Relaxed structures: amorphous SiO2/HfO2 with an oxide layer of 50% Ag and 50% Ti

Each slab has the added oxide between SiO2 below and HfO2 above. Learned potentials melted, quenched and relaxed it. DFT then relaxed only its middle, for up to 12 steps.

A slab (Ag4Hf24O106Si24Ti4), relaxed in r2SCAN:
162
Lattice="10.5 0 0 0 10.5 0 0 0 28" pbc="T T F"
O 7.792 6.409 5.146
O 9.318 0.576 5.259
O 4.4 3.028 5.336
O 6.5 4.325 5.299
O 5.131 6.697 5.254
O 0.735 9.336 5.283
O 9.634 3.344 5.43
O 1.735 3.892 5.521
O 2.828 7.731 5.543
O 7.236 1.981 5.585
O 10.344 5.91 5.637
Si 6.416 5.857 5.72
Si 8.843 1.992 5.92
Si 5.953 2.95 5.901
O 9.013 8.357 5.899
Si 0.259 4.372 6.04
Si 9.833 9.723 5.996
Si 9.035 6.769 6.101
Si 2.049 9.017 6.141
Si 3.193 3.701 6.249
O 2.794 10.474 6.248
Si 3.943 6.858 6.356
O 3.531 5.275 6.73
O 6.294 5.914 7.35
O 3.059 2.506 7.371
O 9.304 1.963 7.489
O 5.747 2.725 7.49
Si 2.815 0.906 7.601
O 4.352 7.884 7.593
O 1.593 8.544 7.623
O 9.842 10.011 7.596
O 0.318 4.396 7.668
O 8.743 6.346 7.674
Si 10.226 0.905 8.323
O 1.346 0.961 8.292
O 3.918 0.04 8.486
Si 7.461 5.685 8.452
O 7.516 4.09 8.769
Si 4.287 8.964 8.847
Si 6.151 3.185 8.982
Si 0.941 4.931 9.063
O 1.239 6.512 9.097
Si 1.537 8.086 9.17
O 2.285 4.111 9.373
O 4.86 3.915 9.642
Ag 7.45 10.044 9.641
O 5.623 8.872 9.691
O 9.717 0.732 9.845
O 3.023 8.391 9.759
O 7.521 6.435 9.884
O 6.494 1.975 10.007
O 0.446 8.87 10.07
O 10.395 4.65 10.259
Si 3.435 3.66 10.411
O 3.198 2.093 10.816
Si 10.421 10.17 10.923
Ag 4.893 7.342 11.226
Si 7.644 6.272 11.494
O 1.189 0.438 11.553
Si 6.701 2.054 11.644
O 3.367 4.705 11.651
O 8.008 2.957 11.928
Si 10.424 4.905 11.852
O 6.37 5.343 11.871
O 9.21 9.756 11.886
Si 2.64 1.061 11.983
O 6.793 0.514 12.089
O 8.956 5.574 12.173
O 7.471 7.719 12.161
O 3.62 10.274 12.245
O 5.515 2.913 12.43
O 1.115 5.834 12.427
O 10.466 3.467 12.634
Ti 7.54 9.468 12.783
Si 5.788 4.399 13.076
Ti 2.888 5.737 13.108
O 3.4 7.62 13.075
O 2.455 1.972 13.294
Si 4.002 9.174 13.411
O 5.636 9.06 13.561
Ti 8.512 3.411 13.662
O 4.645 5.27 13.767
O 8.036 1.843 14.312
Hf 1.075 2.93 14.304
O 6.922 4.292 14.277
O 8.413 9.542 14.401
O 2.357 4.62 14.622
Ag 5.981 7.053 14.695
O 0.22 1.199 14.81
O 3.308 9.679 14.79
O 9.797 4.071 14.885
Hf 9.006 0.621 15.46
Ag 9.953 8.321 15.477
O 1.171 3.108 16.506
O 4.637 5.578 16.534
O 7.612 8.162 16.493
O 4.5 3.111 16.573
O 8.035 5.574 16.597
O 0.963 5.673 16.634
O 4.728 8.219 16.616
O 1.307 8.437 16.566
O 8.054 3.076 16.713
Hf 2.791 4.569 16.702
Hf 3.048 9.483 16.722
Hf 6.327 4.399 16.886
Hf 9.77 4.501 16.885
O 7.439 0.353 17.012
Ti 6.301 9.308 17.043
O 4.882 0.125 17.347
O 9.873 0.899 17.453
O 2.506 0.723 17.654
Hf 0.998 1.898 18.112
Hf 4.349 1.882 18.079
Hf 8.122 7.027 18.141
Hf 0.987 7.141 18.102
Hf 8.14 1.826 18.187
Hf 4.541 6.893 18.168
O 2.798 5.89 18.275
O 6.313 5.777 18.41
O 9.775 5.87 18.418
O 6.241 2.906 18.532
O 2.739 3.166 18.587
O 9.812 3.167 18.622
O 9.751 8.342 18.621
O 2.902 8.406 18.595
O 6.334 8.453 18.66
O 1.037 1.967 20.273
O 4.535 1.968 20.273
O 8.036 1.969 20.274
O 1.037 7.219 20.265
O 4.538 7.22 20.265
O 8.039 7.22 20.267
O 1.038 4.494 20.463
O 4.534 4.494 20.46
O 8.036 4.496 20.462
O 1.037 9.746 20.462
O 4.542 9.747 20.462
O 8.04 9.748 20.459
Hf 2.789 8.631 20.745
Hf 6.29 8.631 20.746
Hf 9.787 8.631 20.748
Hf 2.785 3.377 20.755
Hf 6.285 3.38 20.752
Hf 9.786 3.379 20.754
Hf 4.536 5.967 21.848
Hf 1.038 0.714 21.856
Hf 4.54 0.715 21.856
Hf 8.039 0.715 21.856
Hf 1.038 5.967 21.85
Hf 8.037 5.968 21.85
O 2.785 2.007 22.231
O 6.282 2.012 22.229
O 9.789 2.01 22.229
O 2.786 7.26 22.218
O 6.287 7.263 22.22
O 9.79 7.261 22.222
O 2.788 4.817 22.28
O 6.285 4.822 22.274
O 9.786 4.82 22.277
O 2.79 10.065 22.276
O 6.292 10.068 22.278
O 9.786 10.066 22.28

A slab (Ag4Hf24O106Si24Ti4), relaxed in r2SCAN:
162
Lattice="10.5 0 0 0 10.5 0 0 0 29" pbc="T T F"
O 3.676 7.601 5.406
O 3.082 10.198 5.539
O 5.307 5.463 5.621
O 2.122 2.226 5.702
O 2.661 4.949 5.696
O 0.123 4.007 5.897
O 5.762 9.239 5.912
Si 3.829 6.07 6.003
O 0.396 0.261 6.13
O 7.292 7.121 6.146
Si 4.127 9.036 6.085
O 7.866 4.524 6.154
O 8.358 9.813 6.209
Si 1.979 0.696 6.278
O 8.884 2.026 6.255
Si 1.704 3.715 6.259
Si 6.698 5.622 6.502
Si 9.169 3.607 6.58
Si 7.172 8.71 6.578
Si 9.377 0.523 6.708
O 3.804 6.419 7.585
O 4.008 9.13 7.701
O 2.336 0.606 7.873
O 1.901 3.538 7.861
O 6.119 5.39 8.053
O 9.402 3.874 8.165
O 7.287 8.563 8.212
O 9.405 0.626 8.335
O 8.967 6.445 8.448
Si 3.455 10.267 8.697
Si 4.685 5.792 8.777
Si 9.754 5.168 9.07
O 0.86 5.498 9.122
Si 8.414 7.812 9.123
O 4.608 0.813 9.219
Si 2.052 4.334 9.27
O 7.108 0.176 9.367
O 3.658 4.721 9.407
Si 8.686 0.087 9.638
O 4.84 7.162 9.641
O 9.352 9.033 9.695
O 2.956 9.286 9.913
Si 5.779 0.339 10.272
O 7.635 7.305 10.473
Si 4.127 8.309 10.543
O 1.757 3.458 10.596
O 9.411 4.907 10.618
O 5.294 9.412 10.914
O 8.96 0.846 11.023
O 6.35 1.313 11.452
Ag 0.237 8.936 11.465
O 5.624 6.019 11.809
O 3.472 7.497 11.77
O 3.553 1.986 11.877
Si 7.03 6.814 11.891
Si 7.878 1.602 12.039
O 8.165 3.174 11.999
Si 2.677 3.299 11.976
O 3.381 4.763 12.086
Si 8.996 4.544 12.15
Si 4.126 6.128 12.453
O 8.034 5.757 12.597
O 6.918 7.979 13.014
Ag 4.638 0.988 13.297
O 1.773 3.182 13.347
O 10.117 4.474 13.296
O 1.024 9.058 13.382
O 8.046 1.05 13.502
O 4.074 6.408 14.004
O 9.43 7.526 14.23
Ag 3.068 9.242 14.188
Si 0.862 4.159 14.321
Ti 7.662 7.356 14.593
Si 10.488 8.734 14.589
O 5.915 0.163 14.724
O 1.633 5.477 14.837
Ag 2.253 1.381 14.878
O 9.614 10.065 14.955
Ti 7.864 0.114 15.094
O 6.844 5.854 15.246
O 5.912 3.3 15.439
O 0.509 3.232 15.619
Ti 3.116 6.4 15.606
O 7.475 8.689 15.827
O 3.853 8.101 15.882
O 0.833 8.25 15.866
Si 5.898 4.797 16.037
Hf 5.437 1.446 16.18
O 4.37 5.291 16.335
O 7.575 1.288 16.469
O 3.565 2.028 16.613
O 2.369 6.889 17.53
O 5.315 10.182 17.54
O 6.498 4.7 17.573
O 9.329 7.015 17.64
Hf 0.485 3.277 17.66
O 9.247 4.348 17.692
O 2.318 4.236 17.778
O 5.891 7.364 17.824
Hf 0.594 8.242 17.832
O 2.301 9.488 17.807
O 9.378 9.52 17.768
Hf 7.734 8.19 17.945
Hf 4.079 8.326 17.878
O 5.663 2.31 18.088
O 9.612 1.897 18.24
Hf 7.714 2.969 18.16
Ti 3.569 2.844 18.293
O 1.778 1.9 18.498
Hf 2.358 5.671 19.229
Hf 9.37 5.673 19.248
Hf 5.86 5.781 19.242
Hf 2.368 0.21 19.343
Hf 9.175 0.267 19.287
Hf 5.706 0.555 19.314
O 4.062 6.815 19.417
O 0.633 6.859 19.412
O 7.524 1.496 19.544
O 7.636 6.786 19.521
O 3.931 1.545 19.637
O 4.123 4.262 19.611
O 7.465 9.5 19.578
O 0.524 4.285 19.656
O 4.106 9.512 19.737
O 0.531 9.758 19.724
O 7.601 4.22 19.766
O 2.309 0.162 21.388
O 5.809 0.165 21.382
O 9.3 0.164 21.384
O 2.311 5.414 21.392
O 5.813 5.417 21.394
O 9.302 5.415 21.396
O 2.313 2.885 21.581
O 5.81 2.888 21.586
O 9.308 2.888 21.584
O 2.312 8.135 21.584
O 5.815 8.134 21.587
O 9.311 8.134 21.584
Hf 0.561 4.002 21.873
Hf 4.062 4.001 21.875
Hf 7.559 4.005 21.878
Hf 0.561 9.25 21.869
Hf 4.064 9.249 21.868
Hf 7.561 9.251 21.868
Hf 2.311 1.412 22.971
Hf 5.81 1.411 22.971
Hf 9.307 1.414 22.97
Hf 2.312 6.664 22.976
Hf 5.813 6.664 22.98
Hf 9.31 6.665 22.98
O 0.554 0.117 23.34
O 4.063 0.115 23.341
O 7.556 0.118 23.342
O 0.562 5.368 23.348
O 4.062 5.367 23.35
O 0.562 2.558 23.393
O 4.059 2.557 23.4
O 7.559 2.56 23.4
O 7.559 5.368 23.358
O 0.562 7.81 23.398
O 4.062 7.809 23.398
O 7.564 7.813 23.402

A slab (Ag4Hf24O106Si24Ti4), relaxed in r2SCAN:
162
Lattice="10.5 0 0 0 10.5 0 0 0 29" pbc="T T F"
O 2.317 4.683 5.338
O 4.77 3.497 5.532
O 10.159 4.002 5.501
O 4.715 6.122 5.609
O 7.372 3.883 5.891
Si 3.841 4.795 5.931
O 1.594 2.268 6.112
Si 1.159 3.825 6.127
O 6.919 7.622 6.143
O 6.469 1.469 6.364
Si 6.066 3.047 6.415
O 2.811 0.039 6.485
Si 8.874 3.632 6.452
O 8.157 9.908 6.485
Si 5.41 7.195 6.619
O 8.982 2.022 6.746
O 4.389 8.449 6.687
O 9.612 7.793 6.899
Si 7.846 0.887 7.042
Si 8.081 8.376 7.027
Si 2.26 1.358 7.261
Si 3.17 9.232 7.378
O 3.602 4.779 7.53
O 1.856 8.238 7.545
O 1.033 4.197 7.714
O 8.996 4.578 7.775
O 5.712 3.369 7.987
Si 0.318 7.854 8.02
O 3.384 2.216 8.073
O 5.585 6.609 8.134
O 1.217 0.791 8.364
Si 4.162 3.597 8.472
O 7.768 0.681 8.627
Si 10.361 4.846 8.628
O 7.567 8.204 8.586
O 0.245 6.421 8.794
O 3.718 9.927 8.754
O 10.392 9.069 8.996
Si 6.501 7.198 9.326
Si 0.316 0.079 9.46
O 9.85 1.344 9.783
Si 8.268 1.597 9.919
O 4.037 3.799 10.034
O 7.753 3.158 10.067
O 7.218 5.953 10.138
Si 4.562 9.531 10.127
O 10.122 4.374 10.159
O 5.442 8.145 10.155
O 5.554 0.231 10.548
O 1.081 10.215 10.807
O 2.891 1.625 11.002
Si 7.36 4.51 10.954
Si 3.143 3.194 11.234
O 1.872 4.139 11.211
O 7.981 0.9 11.347
O 3.495 9.532 11.365
Si 2.383 0.202 11.575
O 5.917 4.299 11.629
Si 0.357 4.394 11.618
Ti 6.46 0.451 12.119
O 8.265 4.595 12.33
O 0.278 5.804 12.422
O 10.421 3.197 12.662
O 3.805 3.4 12.697
Si 5.415 3.49 12.927
O 5.988 1.99 12.963
O 1.914 0.387 13.091
O 6.896 9.563 13.198
O 9.765 10.095 13.283
Ti 9.088 3.748 13.774
O 1.169 8.458 13.911
Si 0.781 10.03 13.869
Hf 0.293 6.709 14.148
Ti 8.415 9.302 14.209
O 5.636 4.315 14.292
Ag 3.926 5.59 14.487
O 9.071 7.612 14.523
O 8.285 2.563 14.842
O 9.924 4.848 15.086
O 2.025 6.225 15.21
O 3.523 10.068 15.212
O 0.765 0.233 15.349
O 5.896 0.723 15.5
O 8.523 10.27 15.718
Ag 6.763 5.275 15.801
Si 4.945 10.012 15.948
Ag 4.261 3.166 16.042
O 5.719 8.597 16.145
Ti 2.275 0.289 16.396
Hf 7.499 1.451 16.396
Si 2.139 5.838 16.78
O 2.447 4.299 17.033
Ag 10.165 9.209 16.957
O 2.667 1.808 17.238
Hf 9.717 4.535 17.174
O 6.106 2.682 17.314
O 8.18 5.828 17.269
O 0.597 6.17 17.327
O 8.619 2.875 17.643
O 4.492 10.224 17.568
O 3.042 6.794 17.709
O 1.842 9.785 17.817
O 7.316 10.215 17.973
Hf 5.813 8.715 18.183
O 0.446 3.31 18.48
O 5.793 6.669 18.469
Hf 2.491 3.108 18.878
O 9.481 7.995 18.984
Hf 5.767 2.922 19.207
O 4.273 4.383 19.177
Hf 7.777 6.348 19.182
O 9.54 5.206 19.303
Hf 0.566 6.687 19.346
Hf 3.167 10.356 19.28
O 9.824 0.85 19.369
O 4.282 1.642 19.388
Hf 3.924 6.419 19.426
Hf 8.612 9.84 19.402
Hf 9.296 2.682 19.541
O 4.318 8.552 19.522
O 1.907 5.15 19.804
O 7.134 8.336 19.84
O 1.866 1.348 19.884
O 7.272 1.62 19.875
O 6.99 4.636 19.87
O 1.733 8.158 19.909
O 3.14 3.083 21.472
O 8.391 3.08 21.476
O 3.135 6.59 21.47
O 8.387 6.579 21.474
O 3.142 10.081 21.468
O 8.393 10.074 21.476
O 0.615 3.083 21.664
O 5.867 3.081 21.67
O 0.611 6.584 21.664
O 5.862 6.581 21.667
O 0.616 10.082 21.663
O 5.867 10.081 21.669
Hf 1.732 1.332 21.953
Hf 6.982 1.33 21.962
Hf 1.729 4.835 21.955
Hf 6.979 4.833 21.96
Hf 1.731 8.333 21.952
Hf 6.981 8.331 21.96
Hf 4.395 3.08 23.056
Hf 9.647 3.08 23.057
Hf 4.392 6.583 23.055
Hf 9.645 6.581 23.056
Hf 4.395 10.08 23.054
Hf 9.65 10.078 23.056
O 3.103 1.334 23.425
O 8.356 1.333 23.431
O 3.1 4.837 23.426
O 8.354 4.833 23.43
O 3.102 8.337 23.426
O 8.354 8.33 23.433
O 0.296 1.33 23.477
O 5.544 1.33 23.482
O 0.294 4.832 23.479
O 5.54 4.832 23.483
O 0.296 8.332 23.479
O 5.543 8.329 23.482

A slab (Ag4Hf24O106Si24Ti4), relaxed in r2SCAN:
162
Lattice="10.5 0 0 0 10.5 0 0 0 29" pbc="T T F"
O 1.498 8.148 5.358
O 4.139 8.991 5.487
O 9.318 9.075 5.46
O 6.758 9.815 5.727
O 3.448 6.298 5.778
Si 2.994 7.885 5.961
Si 0.307 8.926 6.149
O 0.81 10.486 6.252
Si 5.265 9.789 6.413
Si 8.231 9.89 6.386
O 5.073 0.924 6.588
O 8.931 0.849 6.777
O 4.364 3.748 6.818
O 0.397 2.699 7.03
Si 3.603 5.219 7.038
Si 0.012 1.104 7.14
Si 4.455 2.186 7.425
O 2.082 4.79 7.469
O 2.952 1.601 7.623
O 2.825 8.132 7.568
O 10.45 8.149 7.567
O 5.263 8.869 7.791
O 8.076 9.159 7.819
Si 1.056 3.74 8.139
O 4.382 6.175 8.146
O 8.307 6.559 8.238
Si 4.171 7.804 8.427
Si 9.045 8.014 8.397
O 0.596 0.721 8.639
O 5.297 2.321 8.824
O 6.665 4.502 8.939
O 10.365 4.466 8.945
Si 2.056 1.378 8.957
O 1.806 2.921 9.366
Si 7.53 5.798 9.478
Si 6.224 3.182 9.817
O 3.748 8.278 9.922
O 9.359 8.419 9.918
O 2.772 0.34 9.975
O 7.397 2.156 10.307
O 6.813 7.026 10.275
Si 10.219 5.003 10.468
O 8.604 5.241 10.603
O 0.473 6.452 10.601
Si 2.848 9.388 10.727
O 7.081 9.952 10.764
Si 0.002 7.942 11.027
O 1.311 8.871 11.001
O 5.443 3.703 11.169
Ti 7.627 8.337 11.347
Si 7.181 0.942 11.441
O 0.312 4.092 11.649
O 5.677 1.297 12.038
O 3.563 9.602 12.135
O 9.411 7.964 12.225
Ag 9.652 2.483 12.36
O 8.328 0.902 12.538
Si 5.363 2.803 12.538
O 6.805 8.089 12.895
Ag 8.393 6.047 13.348
O 4.009 3.033 13.408
Ag 0.491 5.238 13.404
O 6.609 3.2 13.538
Si 3.684 9.626 13.739
O 5.162 10.06 14.214
O 2.415 0.03 14.285
O 3.469 8.088 14.292
Hf 6.644 8.777 14.75
O 0.45 8.777 14.834
O 10.353 0.817 14.964
O 4.106 5.504 15.025
Si 6.954 3.025 15.106
Ti 3.788 3.737 15.108
O 10.393 6.167 15.172
Si 1.095 10.241 15.182
O 7.408 6.889 15.308
Ag 10.383 3.533 15.427
O 7.94 1.796 15.499
O 7.822 4.351 15.469
O 8.222 9.673 15.58
Si 8.976 0.589 15.839
Ti 3.828 7.15 15.802
Si 0.461 7.488 15.835
O 5.507 3.078 15.907
O 2.199 3.53 15.86
O 5.298 8.271 16.137
Si 7.419 5.687 16.37
O 2.009 7.366 16.361
O 1.46 10.25 16.747
O 6.079 5.481 17.276
O 10.351 7.952 17.338
O 9.462 0.379 17.403
O 8.455 5.551 17.622
O 0.064 2.599 17.738
O 3.7 2.424 17.827
O 3.616 4.913 17.834
O 3.812 7.608 17.856
O 7.177 7.81 17.886
O 0.314 4.961 17.965
Hf 2.173 8.888 18.02
O 3.798 10.112 17.952
O 6.998 10.335 17.975
O 7.385 2.994 18.056
Hf 1.952 3.64 18.083
Hf 5.335 3.637 18.076
Hf 8.716 9.014 18.126
Hf 5.461 8.886 18.279
Ti 9.138 3.726 18.379
Hf 0.127 1.075 19.227
Hf 3.699 1.054 19.344
Hf 7.191 6.284 19.292
Hf 7.235 1.229 19.401
Hf 3.684 6.211 19.377
Hf 0.128 6.335 19.381
O 1.843 7.374 19.399
O 1.863 2.134 19.493
O 5.457 2.17 19.548
O 8.966 7.487 19.578
O 1.73 10.101 19.637
O 9.06 2.275 19.712
O 5.466 7.395 19.682
O 2.024 4.853 19.84
O 5.489 4.865 19.763
O 9 10.176 19.787
O 8.937 4.881 19.869
O 5.4 10.173 19.9
O 0.192 0.793 21.472
O 3.677 0.785 21.467
O 7.197 0.787 21.472
O 0.194 6.042 21.467
O 3.694 6.038 21.47
O 7.175 6.041 21.472
O 0.188 3.519 21.67
O 3.686 3.509 21.653
O 7.182 3.515 21.66
O 0.192 8.765 21.659
O 3.69 8.761 21.661
O 7.194 8.765 21.669
Hf 1.94 4.632 21.951
Hf 5.432 4.634 21.955
Hf 8.935 4.63 21.952
Hf 1.941 9.883 21.953
Hf 5.44 9.876 21.951
Hf 8.944 9.884 21.958
Hf 3.684 2.045 23.048
Hf 0.192 7.298 23.05
Hf 0.188 2.046 23.056
Hf 7.185 2.048 23.05
Hf 3.689 7.294 23.054
Hf 7.189 7.294 23.056
O 1.936 0.754 23.428
O 5.435 0.754 23.414
O 8.942 0.756 23.43
O 1.942 6.005 23.422
O 5.435 6.002 23.433
O 8.937 6.005 23.418
O 1.942 3.196 23.479
O 5.432 3.195 23.479
O 8.93 3.195 23.478
O 1.939 8.447 23.48
O 5.439 8.444 23.481
O 8.944 8.444 23.482

A slab (Ag4Hf24O106Si24Ti4), relaxed in r2SCAN:
162
Lattice="10.5 0 0 0 10.5 0 0 0 29" pbc="T T F"
O 9.98 6.447 5.357
O 8.835 9.25 5.378
O 1.002 4.284 5.703
O 8.344 1.584 5.784
Si 9.176 7.733 5.995
O 3.7 4.014 6.12
O 8.813 4.104 6.098
O 4.013 0.08 6.159
O 2.123 1.965 6.224
Si 10.143 5.045 6.197
O 7.734 7.048 6.188
O 5.351 8.254 6.151
Si 8.335 0.041 6.307
O 6.27 3.27 6.369
Si 2.203 3.553 6.529
Si 7.845 2.907 6.62
O 1.362 9.98 6.582
O 6.756 10.362 6.646
O 5.545 5.747 6.739
Si 2.582 0.539 6.811
Si 5.262 9.753 6.775
Si 5.084 4.227 6.937
Si 6.294 7.138 6.868
O 10.095 8.07 7.292
O 9.394 0.018 7.562
Si 0.196 9.522 7.647
O 10.331 5.324 7.8
O 1.98 3.914 8.117
O 7.871 2.614 8.235
O 2.798 0.661 8.41
O 6.611 7.559 8.416
O 4.989 9.603 8.362
O 4.756 4.007 8.506
Si 0.583 4.335 8.846
O 10.26 2.956 9.019
O 0.914 9.46 9.096
Ag 5.975 0.964 9.428
Si 5.902 8.596 9.401
Si 8.767 2.744 9.564
Si 2.071 10.432 9.712
O 7.195 9.403 9.989
Si 4.954 3.746 10.079
O 0.607 5.368 10.131
O 9.272 7.636 10.272
O 8.651 1.382 10.377
O 8.461 4.058 10.39
O 6.093 2.778 10.457
O 1.549 1.174 10.6
O 5.193 7.776 10.587
O 2.818 9.374 10.699
Si 10.345 6.571 10.988
Si 8.28 8.677 11.042
O 3.831 4.156 11.101
O 6.668 5.621 11.202
O 0.976 7.548 11.608
Si 8.042 4.853 11.723
Si 6.021 7.007 11.824
O 9.091 9.829 11.8
Si 8.884 0.926 11.922
O 9.324 5.81 12.02
Si 2.018 8.745 12.049
O 7.317 7.951 12.116
Si 1.268 1.145 12.226
O 10.231 1.632 12.485
O 1.312 10.089 12.646
O 7.569 1.284 12.756
O 2.338 2.139 12.911
Ti 3.695 3.404 12.905
O 7.699 3.902 12.969
O 5.331 2.733 13.122
O 5.197 6.668 13.1
O 2.968 8.17 13.16
Si 6.908 2.567 13.527
O 3.44 4.549 14.202
Hf 3.985 7.257 14.615
O 10.392 5.129 14.723
O 7.156 2.387 15.088
O 4.963 0.931 15.199
O 10.491 8.616 15.156
O 4.808 8.716 15.601
Ag 0.969 3.433 15.75
Ag 8.615 4.204 15.797
O 2.068 10.227 15.79
O 5.17 6.184 15.938
Hf 0.213 6.613 15.85
O 2.442 6.591 15.885
Ag 8.206 9.238 15.922
Ti 3.907 10.288 16.093
Hf 3.807 4.671 16.276
Si 0.657 9.595 16.281
Ti 6.001 1.752 16.566
O 5.081 3.288 16.718
O 8.852 6.777 16.669
O 10.18 0.195 16.979
O 2.555 3.747 17.446
O 7.219 0.547 17.468
O 0.831 8.506 17.541
O 4.421 0.554 17.611
O 7.495 3.034 17.596
O 10.373 3.008 17.68
O 0.569 5.811 17.692
Hf 5.359 7.329 17.698
O 7.075 8.386 17.747
O 3.622 8.451 17.893
Hf 8.978 1.642 18.036
O 3.982 5.765 18.186
Hf 2.174 6.893 18.321
Ti 8.366 6.828 18.398
O 6.678 5.912 18.51
Hf 0.289 4.241 19.21
O 1.958 0.131 19.318
Hf 3.419 3.972 19.32
Hf 7.203 4.078 19.288
O 8.974 5.31 19.288
Hf 0.347 9.583 19.349
Hf 7.114 9.73 19.35
O 9.029 0.157 19.432
Hf 3.857 9.888 19.395
O 5.36 3.311 19.701
O 1.976 5.409 19.7
O 8.929 8.095 19.663
O 5.42 8.228 19.706
O 5.563 0.312 19.821
O 8.866 2.815 19.781
O 1.839 2.88 19.835
O 1.756 8.081 19.855
O 0.153 4.062 21.423
O 3.651 4.061 21.426
O 7.156 4.065 21.428
O 0.158 9.311 21.435
O 3.666 9.315 21.434
O 7.162 9.316 21.439
O 0.158 1.537 21.617
O 3.657 1.538 21.624
O 7.158 1.542 21.63
O 0.158 6.79 21.622
O 3.657 6.791 21.621
O 7.157 6.792 21.628
Hf 1.907 2.656 21.908
Hf 5.407 2.657 21.915
Hf 8.909 2.657 21.911
Hf 1.908 7.907 21.916
Hf 5.409 7.908 21.92
Hf 8.909 7.91 21.921
Hf 0.16 0.075 23.013
Hf 3.659 0.073 23.015
Hf 7.159 0.074 23.02
Hf 0.155 5.32 23.006
Hf 3.654 5.321 23.008
Hf 7.156 5.322 23.012
O 1.906 1.224 23.439
O 5.406 1.224 23.444
O 8.913 1.225 23.441
O 1.904 4.031 23.376
O 5.405 4.031 23.382
O 8.906 4.033 23.38
O 1.906 6.471 23.437
O 5.403 6.471 23.443
O 8.908 6.472 23.441
O 1.911 9.282 23.385
O 5.41 9.284 23.39
O 8.909 9.283 23.393

A slab (Ag4Hf24O106Si24Ti4), relaxed in r2SCAN:
162
Lattice="10.5 0 0 0 10.5 0 0 0 29" pbc="T T F"
O 6.786 10.088 5.36
O 1.712 0.873 5.488
O 9.535 0.22 5.565
O 4.285 0.281 5.553
O 4.627 8.132 5.619
O 7.779 2.079 5.919
O 3.583 2.873 5.912
O 4.343 5.45 5.867
O 2.183 6.984 5.934
Si 5.308 9.598 5.97
Si 8.001 0.454 6.098
Si 3.167 1.306 6.12
O 9.868 6.897 6.244
Si 0.483 0.132 6.3
Si 3.774 6.914 6.331
O 8.024 4.979 6.511
O 0.832 9.074 6.573
Si 4.42 4.039 6.694
Si 0.841 7.464 6.722
Si 7.532 3.424 6.843
O 5.934 3.531 6.901
Si 8.569 6.41 7.133
O 7.524 7.674 7.375
O 5.565 9.463 7.567
O 7.997 10.326 7.627
O 0.487 0.898 7.746
O 3.092 1.121 7.726
O 3.866 6.94 7.975
Si 7.041 9.083 8.129
O 8.294 2.97 8.194
O 3.903 4.361 8.209
O 1.005 6.893 8.246
O 9.058 6.115 8.644
Si 1.804 0.98 8.691
Si 3.947 5.738 9.082
Si 10.286 6.88 9.321
O 1.955 9.998 9.367
O 10.103 8.49 9.556
O 7.014 8.899 9.711
Si 8.246 3.021 9.826
O 5.399 5.839 9.824
O 1.603 2.048 9.87
Ag 3.733 2.774 10.195
O 7.545 4.416 10.202
O 2.842 5.929 10.254
Si 0.77 9.351 10.282
O 9.751 2.775 10.385
O 7.348 1.879 10.535
O 0.282 6.094 10.613
O 0.017 0.156 10.883
Si 0.34 1.763 10.992
Si 6.271 5.052 10.981
O 1.627 8.244 11.179
Si 1.692 6.534 11.282
Si 7.283 8.813 11.312
O 5.189 3.916 11.47
O 8.492 7.817 11.681
Ag 3.701 8.614 11.874
O 7.432 10.273 11.937
Si 7.413 1.371 12.103
O 5.89 8.317 12.057
O 6.788 5.758 12.3
O 0.992 1.969 12.4
O 3.504 2.451 12.678
O 1.844 6.152 12.792
O 8.775 1.721 12.882
O 6.096 1.983 12.854
Si 4.961 3.147 12.929
O 9.573 5.09 12.898
Ti 8.457 6.434 12.996
Si 2.094 2.316 13.541
Si 5.832 8.26 13.742
O 4.499 7.4 14.001
O 5.608 9.83 14.147
O 1.599 3.692 14.165
O 4.851 4.154 14.154
O 7.207 7.62 14.297
Hf 0.614 5.434 14.383
O 2.323 1.043 14.514
O 9.546 6.919 14.483
Ti 9.09 1.125 14.687
O 9.333 9.874 15.019
Hf 4.084 5.797 15.116
O 7.341 1.27 15.161
Si 6.197 0.167 15.432
O 2.165 6.051 15.553
O 10.159 2.113 15.68
Hf 8.678 8.203 15.855
O 5.012 0.993 16.167
Ti 3.143 1.156 16.204
O 10.414 4.821 16.291
O 6.805 9.454 16.326
O 5.281 6.118 16.526
O 2.578 2.749 16.594
O 10.382 7.7 16.71
Ag 8.465 4.466 16.938
Hf 0.664 3.085 17.216
Ti 0.929 6.375 17.614
O 2.615 0.362 17.723
Ag 0.872 9.535 17.662
O 7.816 7.702 17.829
O 6.687 4.107 17.891
O 2.332 7.441 17.984
O 7.675 0.749 18.088
O 1.671 4.564 18.194
Hf 6.197 6.076 18.406
Hf 6.512 9.459 18.406
O 10.234 2.046 18.612
Hf 6.316 2.258 18.614
O 5.197 7.996 18.744
O 5.225 0.365 19
O 10.308 6.451 19.019
O 4.436 2.733 19.113
O 4.547 5.603 19.338
O 9.883 9.51 19.374
Hf 3.361 0.807 19.637
Hf 9.029 0.804 19.609
Hf 3.416 7.555 19.644
Hf 3.071 4.215 19.667
Hf 8.932 7.676 19.686
O 7.432 6.261 20.017
O 7.473 2.273 20.14
O 2.182 2.39 20.146
O 2.647 9.441 20.096
O 7.496 9.386 20.111
O 2.26 6.008 20.255
O 3.504 0.707 21.785
O 8.753 0.704 21.783
O 3.504 4.21 21.786
O 8.755 4.206 21.782
O 3.505 7.709 21.785
O 8.754 7.705 21.783
O 0.976 0.708 21.98
O 6.225 0.706 21.978
O 0.976 4.206 21.981
O 6.226 4.205 21.98
O 0.976 7.708 21.98
O 6.225 7.705 21.978
Hf 2.088 2.457 22.269
Hf 7.338 2.456 22.265
Hf 2.089 5.959 22.269
Hf 7.339 5.956 22.265
Hf 2.09 9.458 22.268
Hf 7.338 9.456 22.265
Hf 4.753 0.705 23.37
Hf 10.002 0.705 23.369
Hf 4.753 4.206 23.37
Hf 10.001 4.205 23.369
Hf 4.752 7.705 23.369
Hf 10.001 7.705 23.368
O 3.455 2.459 23.743
O 8.704 2.458 23.74
O 3.455 5.962 23.744
O 8.705 5.957 23.741
O 3.455 9.459 23.744
O 8.704 9.456 23.74
O 0.647 2.455 23.793
O 5.897 2.455 23.791
O 0.645 5.956 23.791
O 5.897 5.955 23.791
O 0.647 9.456 23.793
O 5.898 9.455 23.788
